Hexagonal Hf2Cr2AlC3 from first principles

Hf2Cr2AlC3 was derived from Ti2Cr2AlC3 (P63/mmc; itself a constructed crystal) by replacing Ti by Hf.

How was it computed?
Structure relaxed by PBEsol in the program VASP. Also run on that structure: r2SCAN (VASP) and EV93 (VASP). Relaxed separately: the machine-learned potential MACE-MPA-0.

Computing times, on virtual CPUs of a shared Intel Xeon server
Method | k-points | One run
PBEsol (VASP) | 13×13×2 | not given
EV93 (VASP) | 13×13×2 | not given
r2SCAN (VASP) | 13×13×2 | not given
MACE-MPA-0 | n/a | under 1 s on 1 CPU
PBEsol+DMFT (w2dynamics) | 12×12×2 | 8.6 min on 8 CPUs
One run is the wall time to compute the 16-atom cell from scratch, at fixed geometry with those k-points, plus any analysis of its bands, orbitals and charges, which differs between methods. DMFT's k-points and times are for primitive cells, which can have fewer atoms, and one run covers its bands and all the iterations of its loop.

The formation energy's elemental references include diamond-cubic C. EV93 is Engel and Vosko's GGA, whose exchange was fitted to atoms' potentials and not to energies. The density of states is a broadened average over interpolated bands, and can be 20% or more from the value at the Fermi level itself. Bulk Hf2Cr2AlC3 was computed with parallel spins. At its relaxed geometry under PBEsol, the lower of two antiparallel starts ends within 15 meV per magnetic atom, so the true order is left open.

What does the calculation predict?
Property | Method and value
Formation energy (eV/atom) | PBEsol gives −0.503, MACE-MPA-0 gives −0.493
Spin moment per atom (μB) | PBEsol gives 0.38, r2SCAN gives 0.50, EV93 gives 0.45
Volume per atom (Å³) | PBEsol gives 12.00, MACE-MPA-0 gives 11.95
Bulk modulus (GPa) | MACE-MPA-0 gives 181
Density of states within 0.4 eV of E_F (states/eV per atom) | PBEsol gives 0.51, r2SCAN gives 0.30, EV93 gives 0.43

It has no band gap in PBEsol, and the states at the Fermi level are mainly Cr d. Dynamical mean-field theory (PBEsol+DMFT in w2dynamics; U = 4.5 eV and J = 0.7 eV on Cr d) describes the paramagnet at 600 K. Such results depend on U and J. The paramagnet is a metal whose quasiparticles are damped, so its mass enhancement is rough. It has a mass enhancement of 2.2 and unscreened d moments of up to 1.1 μB.

What is known of its stability?
At 0 K, MACE-MPA-0 finds no imaginary vibration in a supercell of 64 atoms.

Where are the atoms?
Hexagonal, P63/mmc (No. 194), with a = 3.112 Å, c = 22.896 Å
C 2a (0, 0, 0), 4f (2/3, 1/3, 0.1221)
Al 2c (1/3, 2/3, 1/4)
Hf 4f (1/3, 2/3, 0.0578)
Cr 4e (0, 0, 0.1603)